Relaxed surfaces of ThMo2O8 (P4/nnc)

Miller indices refer to the conventional cell with roughly a = 6.4 Å, c = 9.3 Å. A slab's termination, or an adsorbate's site, needn't be the most stable one. Unless it was free, the lattice is the bulk crystal's, which may come from another functional.

A (101) slab (8 Mo, 32 O and 4 Th atoms), relaxed in r2SCAN:
44
Lattice="6.5079 0 0 0 11.474 0 0 0 27.0116" pbc="T T F"
O 0.17 0.085 7.562
O 3.084 5.822 7.562
Mo 6.457 0.145 9.227
Mo 3.305 5.882 9.227
O 5.013 1.184 9.553
O 4.749 6.921 9.553
O 3.589 4.195 9.802
O 6.172 9.932 9.802
O 1.451 0.862 9.951
O 1.803 6.599 9.951
Th 3.263 2.085 10.796
Th 6.499 7.822 10.796
O 1.319 3.481 11.182
O 1.935 9.218 11.182
O 6.034 5.645 11.716
O 3.728 11.382 11.716
O 5.141 2.911 11.996
O 4.621 8.648 11.996
Mo 6.505 4.019 12.2
Mo 3.256 9.756 12.2
O 2.722 2.099 13.125
O 0.531 7.836 13.125
O 0.531 4.039 13.886
O 2.722 9.776 13.886
Mo 3.256 2.119 14.811
Mo 6.505 7.856 14.811
O 4.621 3.227 15.016
O 5.141 8.964 15.016
O 3.728 0.493 15.296
O 6.034 6.23 15.296
O 1.935 2.656 15.83
O 1.319 8.393 15.83
Th 6.499 4.053 16.215
Th 3.263 9.79 16.215
O 1.803 5.276 17.06
O 1.451 11.013 17.06
O 6.172 1.943 17.21
O 3.589 7.68 17.21
O 4.749 4.954 17.458
O 5.013 10.691 17.458
Mo 6.457 0.255 17.785
Mo 3.305 5.992 17.785
O 0.17 0.316 19.449
O 3.084 6.053 19.449
